Relaxed point defects in ErAlB4 (Pbam)

Each is one defect in a periodic cell, named by the atoms that it adds and removes. Nearby atoms may have rearranged, and its site needn't be the most stable one. Unless it was free, the lattice is the bulk crystal's, which may come from another functional.

One interstitial H atom (Al8B32Er8H), relaxed in r2SCAN with the lattice free:
49
Lattice="-5.9206 -11.4799 -0.0108 0.0008 11.4761 -3.5194 0.0101 -22.965 -0.0413" pbc="T T T"
Al -2.154 -10.453 -3.54
Al -2.154 1.028 -3.534
H -5.311 -11.752 -3.133
B -5.124 -23.321 -1.858
B -5.757 -26.498 -1.825
B -4.668 -25.12 -1.808
B -3.631 -22.43 -1.785
B -3.112 -20.752 -1.811
B -4.201 -19.373 -1.806
B -0.668 -17.767 -1.808
B -3.746 -17.576 -1.801
B -2.167 -16.875 -1.808
B -5.245 -16.686 -1.797
B -1.712 -15.078 -1.811
B -5.761 -15.019 -1.795
B -4.663 -13.653 -1.769
B -2.801 -13.7 -1.815
B -2.284 -12.025 -1.833
B -5.139 -11.823 -1.823
B -0.788 -11.137 -1.799
B -3.112 -9.261 -1.785
B -1.242 -9.331 -1.787
B -0.153 -7.957 -1.786
B -4.205 -7.89 -1.779
B -0.673 -6.287 -1.788
B -3.752 -6.094 -1.78
B -2.17 -5.392 -1.787
B -5.251 -5.203 -1.784
B -1.709 -3.598 -1.784
B -2.795 -2.221 -1.792
B -2.284 -0.54 -1.79
B -1.25 2.149 -1.765
B -0.159 3.524 -1.768
B -3.62 -10.93 -1.724
B -0.825 0.377 -1.698
Er -5.148 -32.721 -0.051
Al -5.101 -29.734 -0.052
Er -3.724 -26.982 -0.056
Al -3.711 -24.035 -0.084
Er -0.769 -13.23 -0.059
Er -5.147 -21.215 -0.04
Er -2.195 -18.946 -0.034
Al -5.107 -18.242 -0.033
Al -0.813 -16.2 -0.039
Er -3.728 -15.496 -0.037
Al -3.758 -12.518 -0.021
Er -2.197 -7.465 -0.012
Al -0.817 -4.711 -0.014
Er -0.755 -1.726 -0.03
